Relaxed crystal structures

CdCrF6 (R-3), relaxed in r2SCAN+U:
{"group": "R-3", "cell": {"a": 5.115, "c": 14.092}, "sites": [["Cd", "3a", 0, 0, 0], ["Cr", "3b", 0, 0, 0.5], ["F", "18f", 0.042, 0.3766, 0.242]]}

CaCrF6 (R-3), relaxed in r2SCAN+U:
{"group": "R-3", "cell": {"a": 5.271, "c": 14.245}, "sites": [["Ca", "3a", 0, 0, 0], ["Cr", "3b", 0, 0, 0.5], ["F", "18f", 0.0426, 0.3946, 0.2411]]}

ScCrF6 (R-3), relaxed in r2SCAN+U:
{"group": "R-3", "cell": {"a": 5.223, "c": 13.647}, "sites": [["Sc", "3a", 0, 0, 0], ["Cr", "3b", 0, 0, 0.5], ["F", "18f", 0.0104, 0.4029, 0.2478]]}

HgCrF6 (R-3), relaxed in r2SCAN+U:
{"group": "R-3", "cell": {"a": 5.124, "c": 14.274}, "sites": [["Hg", "3a", 0, 0, 0], ["Cr", "3b", 0, 0, 0.5], ["F", "18f", 0.0517, 0.3681, 0.241]]}
